Relaxed structures from a DFT study of AlEt3 adsorbed on fluorinated wurtzite ZnO(10-10), with 11.9 F per nm²

They can include metastable forms and reference structures, such as a clean host or a free molecule. Learned potentials proposed many of the starting structures, and made any amorphous part.

A slab (AlC6F32H15O48Zn64), relaxed in r2SCAN+rVV10 with the first 72 atoms held:
166
Lattice="12.9027 0 0 0 10.3924 0 0 0 34" pbc="T T F"
F 0.228 5.084 5
F 6.679 5.086 5.002
F 0.231 10.291 5
F 6.679 10.28 5.001
F 3.348 4.795 5.56
F 9.8 4.792 5.567
F 3.35 9.99 5.565
F 9.803 9.985 5.575
Zn 5.143 0.086 6.165
Zn 11.598 0.092 6.163
Zn 5.142 5.278 6.165
Zn 11.596 5.282 6.166
Zn 1.609 5.006 6.352
Zn 8.059 5.004 6.354
Zn 1.609 10.204 6.354
Zn 8.057 10.197 6.355
O 4.894 1.881 6.752
O 11.345 1.885 6.753
O 4.891 7.072 6.755
O 11.343 7.074 6.755
F 1.657 1.815 6.924
F 8.106 1.809 6.923
F 1.655 7.01 6.924
F 8.105 7.008 6.924
Zn 6.365 2.623 7.646
Zn 12.816 2.628 7.646
O 0.067 4.546 7.565
O 6.515 4.541 7.564
Zn 6.362 7.818 7.645
Zn 12.815 7.821 7.645
O 0.065 9.74 7.562
O 6.511 9.736 7.564
Zn 3.394 2.386 7.68
Zn 9.843 2.387 7.68
Zn 3.392 7.582 7.68
Zn 9.842 7.583 7.68
F 2.96 4.326 7.984
F 9.396 4.321 7.989
F 2.952 9.521 7.987
F 9.393 9.515 7.994
Zn 0.012 5.168 9.414
Zn 6.463 5.165 9.413
Zn 0.011 10.362 9.412
Zn 6.462 10.361 9.413
O 0.015 1.943 9.505
O 6.466 1.941 9.506
O 0.015 7.141 9.506
O 6.466 7.138 9.506
O 3.229 1.921 9.574
O 9.68 1.92 9.573
O 3.228 7.118 9.574
O 9.68 7.115 9.574
Zn 3.212 5.186 9.766
Zn 9.664 5.185 9.766
Zn 3.213 10.382 9.767
Zn 9.664 10.382 9.767
Zn 1.595 2.583 10.441
Zn 4.875 2.57 10.447
Zn 8.046 2.583 10.441
Zn 11.327 2.569 10.447
Zn 1.595 7.781 10.441
Zn 4.876 7.765 10.447
Zn 8.047 7.78 10.441
Zn 11.326 7.766 10.447
O 1.552 4.545 10.519
O 4.884 4.542 10.481
O 8.002 4.544 10.52
O 11.336 4.541 10.481
O 1.551 9.742 10.519
O 4.884 9.737 10.481
O 8.002 9.741 10.52
O 11.336 9.738 10.481
O 4.88 1.933 12.323
O 1.578 1.957 12.307
O 8.017 1.987 12.326
Zn 4.869 5.192 12.341
O 1.598 7.133 12.296
O 8.032 7.132 12.304
O 11.358 7.139 12.348
O 4.914 7.154 12.312
Zn 11.331 10.377 12.348
Zn 8.003 0.021 12.363
O 11.312 1.97 12.357
Zn 1.555 5.181 12.377
Zn 8.034 5.168 12.404
Zn 11.325 5.17 12.363
Zn 4.879 10.348 12.36
Zn 1.584 10.379 12.377
Zn 9.679 7.818 13.045
Zn 3.237 2.614 13.067
Zn 3.244 7.743 13.108
Zn 9.652 2.569 13.163
O 3.21 4.545 13.225
O 3.22 9.695 13.213
O 9.663 9.757 13.19
Zn 0.021 2.609 13.286
O 9.71 4.517 13.329
O 6.429 4.553 13.302
O 6.462 9.754 13.321
O 12.9 9.76 13.287
Zn 6.432 2.591 13.385
O 12.882 4.556 13.392
Zn 0.055 7.789 13.366
Zn 6.48 7.784 13.386
F 3.114 1.795 14.859
F 3.446 6.923 14.885
F 9.421 7.063 14.853
F 9.368 1.653 14.956
F 0.159 1.786 15.072
Zn 6.19 5.295 15.129
Zn 3.272 10.057 15.134
Zn 9.775 10.074 15.127
Zn 6.332 0.045 15.177
O 6.506 1.97 15.226
Zn 3.297 4.923 15.167
Zn 9.84 5.092 15.185
Zn 0.131 5.382 15.183
O 6.452 7.187 15.227
O 0.422 7.282 15.191
Zn 12.822 10.083 15.233
F 7.992 4.652 15.744
F 1.6 4.26 15.841
O 11.258 9.315 15.893
F 8.046 9.607 15.947
O 4.848 9.697 16.019
O 4.829 4.441 16.076
O 1.62 10.072 16.136
O 11.392 5.445 16.247
Zn 8.027 2.641 16.307
Zn 1.822 1.658 16.474
Zn 11.398 7.513 16.545
Zn 7.888 7.594 16.514
Zn 5.149 2.654 16.63
Zn 4.969 7.872 16.552
Zn 1.481 8.112 16.651
F 9.778 3.358 16.85
F 3.184 7.593 17.347
H 10.582 1.182 17.396
F 3.475 2.049 17.398
F 9.543 7.295 17.392
F 0.459 2.404 17.686
Zn 11.264 4.288 17.737
F 6.771 2.599 17.763
F 6.442 7.633 17.814
F 12.893 7.69 17.842
C 10.756 0.995 18.462
H 11.013 10.32 18.52
H 8.63 0.656 18.92
H 2.163 0.508 19.141
Al 12.35 1.96 19.052
H 9.159 2.305 19.212
C 9.475 1.259 19.267
H 0.321 5.826 19.373
H 0.838 9.77 19.439
C 11.811 4.198 19.625
H 1.103 4.264 19.553
C 1.458 0.154 19.9
C 0.262 4.87 19.896
H 10.993 4.868 19.933
H 9.611 1.022 20.326
H 11.617 3.378 20.344
C 0.611 1.312 20.471
H 2.058 10.054 20.671
H 1.27 2.08 20.887
H 0.403 5.06 20.962
H 0.011 0.945 21.311

A slab (AlC6F32H15O48Zn64), relaxed in r2SCAN+rVV10 with the first 72 atoms held:
166
Lattice="12.9027 0 0 0 10.3924 0 0 0 34" pbc="T T F"
F 0.228 5.084 5
F 6.679 5.086 5.002
F 0.231 10.291 5
F 6.679 10.28 5.001
F 3.348 4.795 5.56
F 9.8 4.792 5.567
F 3.35 9.99 5.565
F 9.803 9.985 5.575
Zn 5.143 0.086 6.165
Zn 11.598 0.092 6.163
Zn 5.142 5.278 6.165
Zn 11.596 5.282 6.166
Zn 1.609 5.006 6.352
Zn 8.059 5.004 6.354
Zn 1.609 10.204 6.354
Zn 8.057 10.197 6.355
O 4.894 1.881 6.752
O 11.345 1.885 6.753
O 4.891 7.072 6.755
O 11.343 7.074 6.755
F 1.657 1.815 6.924
F 8.106 1.809 6.923
F 1.655 7.01 6.924
F 8.105 7.008 6.924
Zn 6.365 2.623 7.646
Zn 12.816 2.628 7.646
O 0.067 4.546 7.565
O 6.515 4.541 7.564
Zn 6.362 7.818 7.645
Zn 12.815 7.821 7.645
O 0.065 9.74 7.562
O 6.511 9.736 7.564
Zn 3.394 2.386 7.68
Zn 9.843 2.387 7.68
Zn 3.392 7.582 7.68
Zn 9.842 7.583 7.68
F 2.96 4.326 7.984
F 9.396 4.321 7.989
F 2.952 9.521 7.987
F 9.393 9.515 7.994
Zn 0.012 5.168 9.414
Zn 6.463 5.165 9.413
Zn 0.011 10.362 9.412
Zn 6.462 10.361 9.413
O 0.015 1.943 9.505
O 6.466 1.941 9.506
O 0.015 7.141 9.506
O 6.466 7.138 9.506
O 3.229 1.921 9.574
O 9.68 1.92 9.573
O 3.228 7.118 9.574
O 9.68 7.115 9.574
Zn 3.212 5.186 9.766
Zn 9.664 5.185 9.766
Zn 3.213 10.382 9.767
Zn 9.664 10.382 9.767
Zn 1.595 2.583 10.441
Zn 4.875 2.57 10.447
Zn 8.046 2.583 10.441
Zn 11.327 2.569 10.447
Zn 1.595 7.781 10.441
Zn 4.876 7.765 10.447
Zn 8.047 7.78 10.441
Zn 11.326 7.766 10.447
O 1.552 4.545 10.519
O 4.884 4.542 10.481
O 8.002 4.544 10.52
O 11.336 4.541 10.481
O 1.551 9.742 10.519
O 4.884 9.737 10.481
O 8.002 9.741 10.52
O 11.336 9.738 10.481
O 1.6 1.958 12.296
O 4.912 1.952 12.322
O 8.023 1.987 12.331
Zn 4.899 5.198 12.331
Zn 11.341 5.155 12.347
O 1.571 7.133 12.299
O 11.336 7.13 12.344
O 4.902 7.166 12.332
O 8.009 7.151 12.31
Zn 4.892 10.372 12.35
Zn 7.997 0.021 12.37
O 11.334 1.965 12.36
Zn 1.54 5.173 12.382
Zn 8.021 5.185 12.378
Zn 1.554 10.39 12.382
Zn 11.35 10.378 12.35
Zn 9.672 7.846 13.018
Zn 3.244 2.607 13.053
Zn 3.218 7.798 13.052
Zn 9.674 2.548 13.165
O 3.231 4.551 13.185
O 3.222 9.741 13.215
O 9.665 9.778 13.202
O 9.685 4.513 13.261
O 6.447 4.572 13.335
O 12.896 9.742 13.319
O 6.453 9.762 13.347
Zn 0.044 2.504 13.423
Zn 6.455 2.599 13.404
O 12.876 4.487 13.351
Zn 0.031 7.792 13.389
Zn 6.47 7.79 13.415
F 9.357 7.101 14.833
F 3.321 1.819 14.874
F 3.214 7.011 14.866
F 9.404 1.704 14.992
Zn 3.423 5.036 15.061
Zn 9.786 5.145 15.062
Zn 9.824 10.112 15.135
Zn 3.353 10.185 15.103
Zn 6.336 0.065 15.2
O 0.339 1.77 15.162
Zn 12.853 5.205 15.157
Zn 6.284 5.281 15.179
O 0.239 7.111 15.173
O 6.497 1.99 15.251
O 6.446 7.194 15.271
Zn 12.746 10.34 15.262
F 1.689 4.42 15.766
F 8.069 4.572 15.848
O 11.303 9.348 15.924
F 1.667 9.593 15.945
F 8.072 9.643 15.936
O 4.847 4.495 16.087
O 4.846 9.752 16.096
O 11.246 5.294 16.221
Zn 1.62 2.419 16.343
Zn 7.969 2.569 16.442
Zn 11.454 7.503 16.5
Zn 1.545 7.615 16.522
Zn 7.935 7.647 16.517
Zn 5.032 2.668 16.599
Zn 5.024 7.93 16.625
F 3.217 2.293 17.349
F 3.256 7.475 17.342
F 9.62 2.968 17.363
F 9.608 7.317 17.36
H 12.617 0.721 17.695
F 0.246 3.318 17.656
F 6.573 2.522 17.799
Zn 11.017 4.245 17.791
F 0.06 7.434 17.789
F 6.525 7.724 17.849
H 2.592 4.764 18.417
C 0.045 0.495 18.717
H 1.139 0.582 18.741
H 12.711 9.834 18.89
H 1.566 5.984 19.168
Al 0.025 3.272 19.433
C 2.259 5.163 19.38
H 10.61 5.613 19.379
H 11.177 1.362 19.61
C 12.264 1.447 19.716
C 11.362 4.862 19.681
H 12.233 5.509 19.845
H 3.138 5.606 19.854
C 1.61 4.07 20.245
H 2.337 3.268 20.423
H 12.485 1.12 20.738
H 9.955 3.633 20.81
C 10.851 4.227 20.986
H 1.38 4.469 21.24
H 11.579 3.559 21.46
H 10.619 4.999 21.721

A slab (AlC6F32H15O48Zn64), relaxed in r2SCAN+rVV10 with the first 72 atoms held:
166
Lattice="12.9027 0 0 0 10.3924 0 0 0 34" pbc="T T F"
F 0.228 5.084 5
F 6.679 5.086 5.002
F 0.231 10.291 5
F 6.679 10.28 5.001
F 3.348 4.795 5.56
F 9.8 4.792 5.567
F 3.35 9.99 5.565
F 9.803 9.985 5.575
Zn 5.143 0.086 6.165
Zn 11.598 0.092 6.163
Zn 5.142 5.278 6.165
Zn 11.596 5.282 6.166
Zn 1.609 5.006 6.352
Zn 8.059 5.004 6.354
Zn 1.609 10.204 6.354
Zn 8.057 10.197 6.355
O 4.894 1.881 6.752
O 11.345 1.885 6.753
O 4.891 7.072 6.755
O 11.343 7.074 6.755
F 1.657 1.815 6.924
F 8.106 1.809 6.923
F 1.655 7.01 6.924
F 8.105 7.008 6.924
Zn 6.365 2.623 7.646
Zn 12.816 2.628 7.646
O 0.067 4.546 7.565
O 6.515 4.541 7.564
Zn 6.362 7.818 7.645
Zn 12.815 7.821 7.645
O 0.065 9.74 7.562
O 6.511 9.736 7.564
Zn 3.394 2.386 7.68
Zn 9.843 2.387 7.68
Zn 3.392 7.582 7.68
Zn 9.842 7.583 7.68
F 2.96 4.326 7.984
F 9.396 4.321 7.989
F 2.952 9.521 7.987
F 9.393 9.515 7.994
Zn 0.012 5.168 9.414
Zn 6.463 5.165 9.413
Zn 0.011 10.362 9.412
Zn 6.462 10.361 9.413
O 0.015 1.943 9.505
O 6.466 1.941 9.506
O 0.015 7.141 9.506
O 6.466 7.138 9.506
O 3.229 1.921 9.574
O 9.68 1.92 9.573
O 3.228 7.118 9.574
O 9.68 7.115 9.574
Zn 3.212 5.186 9.766
Zn 9.664 5.185 9.766
Zn 3.213 10.382 9.767
Zn 9.664 10.382 9.767
Zn 1.595 2.583 10.441
Zn 4.875 2.57 10.447
Zn 8.046 2.583 10.441
Zn 11.327 2.569 10.447
Zn 1.595 7.781 10.441
Zn 4.876 7.765 10.447
Zn 8.047 7.78 10.441
Zn 11.326 7.766 10.447
O 1.552 4.545 10.519
O 4.884 4.542 10.481
O 8.002 4.544 10.52
O 11.336 4.541 10.481
O 1.551 9.742 10.519
O 4.884 9.737 10.481
O 8.002 9.741 10.52
O 11.336 9.738 10.481
O 1.55 1.949 12.326
O 8.016 1.945 12.337
O 11.367 1.915 12.288
O 4.914 1.952 12.313
Zn 11.341 5.249 12.322
O 4.889 7.156 12.297
O 8.053 7.169 12.317
Zn 4.919 10.374 12.332
Zn 1.543 5.19 12.383
Zn 4.859 5.193 12.352
Zn 7.986 5.213 12.364
O 1.565 7.148 12.354
O 11.354 7.207 12.374
Zn 11.316 10.329 12.377
Zn 1.564 10.362 12.372
Zn 8.017 10.36 12.39
Zn 9.697 2.622 12.942
Zn 3.238 2.569 13.018
Zn 3.224 7.815 13.146
Zn 9.676 7.83 13.143
O 3.195 4.506 13.206
O 9.682 4.554 13.166
O 3.26 9.793 13.158
O 6.436 4.522 13.304
O 6.45 9.71 13.32
O 12.898 9.731 13.343
O 9.661 9.778 13.326
Zn 6.449 2.558 13.422
Zn 12.889 2.579 13.355
O 12.853 4.553 13.354
Zn 6.455 7.737 13.385
Zn 0.055 7.744 13.535
F 10.051 1.992 14.781
F 3.876 6.799 14.758
F 3.249 1.84 14.875
F 9.547 6.888 14.909
F 1.902 8.426 14.905
Zn 9.734 4.916 15.049
Zn 3.378 4.909 15.11
Zn 3.239 10.015 15.115
Zn 12.884 0.027 15.153
O 6.37 1.843 15.242
Zn 12.674 5.08 15.228
Zn 6.315 5.182 15.163
O 6.628 7.06 15.197
Zn 6.197 10.308 15.182
Zn 9.677 10.364 15.234
O 0.037 2.039 15.252
O 12.677 6.999 15.399
F 8.054 4.198 15.807
F 1.6 4.415 15.847
F 7.991 9.54 15.831
O 4.756 9.498 16.045
O 4.875 4.42 16.071
O 11.304 9.942 16.058
F 1.677 0.165 16.225
Zn 1.681 2.262 16.225
O 11.146 4.328 16.161
Zn 11.315 2.186 16.416
Zn 4.96 7.644 16.463
Zn 7.954 7.608 16.514
Zn 7.697 2.345 16.594
Zn 4.917 2.597 16.568
Zn 1.382 7.472 16.557
Zn 11.441 8.101 16.573
F 9.217 1.32 16.94
F 3.118 7.07 17.17
F 9.702 7.619 17.329
F 3.163 2.373 17.384
F 6.451 7.502 17.746
F 0.151 8.359 17.711
F 6.324 2.388 17.909
Al 11.094 4.298 17.982
H 8.696 5.207 18.039
H 0.611 1.026 18.088
H 0.618 5.148 18.072
C 11.7 2.175 18.441
H 0.918 2.759 18.442
H 11.121 1.249 18.54
H 12.381 6.383 18.544
H 8.703 3.54 18.563
C 0.285 1.892 18.672
C 9.254 4.489 18.656
C 12.618 5.32 18.683
H 11.301 2.733 19.31
H 0.512 1.639 19.71
C 9.174 4.949 20.121
C 0.07 5.116 20.165
H 9.646 5.926 20.249
H 0.356 4.083 20.378
H 8.142 5.037 20.467
H 0.902 5.749 20.48
H 9.683 4.254 20.794
H 12.122 5.354 20.807

A slab (AlC6F32H15O48Zn64), relaxed in r2SCAN+rVV10 with the first 72 atoms held:
166
Lattice="12.9027 0 0 0 10.3924 0 0 0 34" pbc="T T F"
F 0.228 5.084 5
F 6.679 5.086 5.002
F 0.231 10.291 5
F 6.679 10.28 5.001
F 3.348 4.795 5.56
F 9.8 4.792 5.567
F 3.35 9.99 5.565
F 9.803 9.985 5.575
Zn 5.143 0.086 6.165
Zn 11.598 0.092 6.163
Zn 5.142 5.278 6.165
Zn 11.596 5.282 6.166
Zn 1.609 5.006 6.352
Zn 8.059 5.004 6.354
Zn 1.609 10.204 6.354
Zn 8.057 10.197 6.355
O 4.894 1.881 6.752
O 11.345 1.885 6.753
O 4.891 7.072 6.755
O 11.343 7.074 6.755
F 1.657 1.815 6.924
F 8.106 1.809 6.923
F 1.655 7.01 6.924
F 8.105 7.008 6.924
Zn 6.365 2.623 7.646
Zn 12.816 2.628 7.646
O 0.067 4.546 7.565
O 6.515 4.541 7.564
Zn 6.362 7.818 7.645
Zn 12.815 7.821 7.645
O 0.065 9.74 7.562
O 6.511 9.736 7.564
Zn 3.394 2.386 7.68
Zn 9.843 2.387 7.68
Zn 3.392 7.582 7.68
Zn 9.842 7.583 7.68
F 2.96 4.326 7.984
F 9.396 4.321 7.989
F 2.952 9.521 7.987
F 9.393 9.515 7.994
Zn 0.012 5.168 9.414
Zn 6.463 5.165 9.413
Zn 0.011 10.362 9.412
Zn 6.462 10.361 9.413
O 0.015 1.943 9.505
O 6.466 1.941 9.506
O 0.015 7.141 9.506
O 6.466 7.138 9.506
O 3.229 1.921 9.574
O 9.68 1.92 9.573
O 3.228 7.118 9.574
O 9.68 7.115 9.574
Zn 3.212 5.186 9.766
Zn 9.664 5.185 9.766
Zn 3.213 10.382 9.767
Zn 9.664 10.382 9.767
Zn 1.595 2.583 10.441
Zn 4.875 2.57 10.447
Zn 8.046 2.583 10.441
Zn 11.327 2.569 10.447
Zn 1.595 7.781 10.441
Zn 4.876 7.765 10.447
Zn 8.047 7.78 10.441
Zn 11.326 7.766 10.447
O 1.552 4.545 10.519
O 4.884 4.542 10.481
O 8.002 4.544 10.52
O 11.336 4.541 10.481
O 1.551 9.742 10.519
O 4.884 9.737 10.481
O 8.002 9.741 10.52
O 11.336 9.738 10.481
Zn 11.354 0.002 12.329
O 4.887 1.93 12.341
O 8.018 1.936 12.3
O 1.557 1.95 12.309
O 11.353 1.97 12.331
Zn 11.345 5.176 12.348
O 11.363 7.149 12.321
O 1.572 7.182 12.328
O 8.046 7.154 12.295
Zn 1.554 5.216 12.371
Zn 4.897 5.179 12.351
Zn 8.001 5.193 12.383
O 4.882 7.159 12.358
Zn 4.889 10.348 12.351
Zn 1.579 10.377 12.383
Zn 7.984 10.369 12.384
Zn 3.221 2.638 13.02
Zn 9.667 2.601 13.046
Zn 9.693 7.806 13.042
O 9.674 4.543 13.207
O 3.217 4.569 13.204
Zn 3.223 7.747 13.162
O 9.682 9.75 13.179
O 6.442 4.545 13.325
O 0.003 4.568 13.344
O 3.24 9.71 13.283
O 12.901 9.765 13.331
Zn 0.019 2.597 13.409
Zn 6.479 2.594 13.392
Zn 6.492 7.702 13.421
Zn 0.005 7.793 13.4
O 6.422 9.686 13.363
F 2.921 1.887 14.833
F 9.65 1.818 14.863
F 9.754 7.008 14.858
F 2.94 6.876 14.963
Zn 3.381 4.905 15.136
Zn 9.813 4.984 15.094
Zn 9.877 10.235 15.052
Zn 3.35 10.325 15.097
Zn 6.397 0.005 15.175
Zn 12.739 0.087 15.172
O 6.674 1.913 15.18
Zn 12.787 5.258 15.199
O 6.778 6.974 15.163
O 0.04 7.185 15.248
O 12.895 2.001 15.265
Zn 6.293 5.153 15.267
F 8.148 9.616 15.763
F 1.612 9.775 15.848
F 1.619 4.445 15.929
F 8.121 4.398 15.93
O 4.858 4.171 15.956
O 11.299 4.549 16.095
O 11.3 9.699 16.082
O 4.804 0.092 16.271
Zn 8.091 7.6 16.318
Zn 1.52 7.759 16.426
Zn 5.012 2.321 16.525
Zn 8 2.425 16.509
Zn 1.478 2.452 16.507
Zn 11.472 2.727 16.627
Zn 11.497 7.877 16.601
F 3.154 2.159 17.348
F 9.705 2.264 17.341
F 9.688 7.469 17.326
F 3.189 8.148 17.282
F 6.707 8.538 17.624
F 6.535 2.263 17.795
F 0.072 2.516 17.845
F 0.133 7.726 17.798
Zn 4.612 9.406 17.814
H 6.167 5.906 18.024
H 7.917 5.965 18.337
H 9.402 9.929 18.339
C 6.934 5.803 18.801
H 6.918 4.755 19.114
Al 6.716 8.667 19.405
C 9.346 9.959 19.431
H 7.498 0.681 19.523
H 3.683 1.097 19.48
H 9.986 0.393 19.751
H 9.798 9.032 19.794
C 4.613 9.54 19.814
H 3.668 8.991 19.92
C 7.896 10.131 19.919
H 5.35 1.198 20.016
C 6.695 6.782 19.965
C 4.423 0.639 20.14
H 5.744 6.53 20.449
H 5.182 9.077 20.642
H 7.457 6.615 20.735
H 7.889 10.253 21.01
H 4.075 0.776 21.166
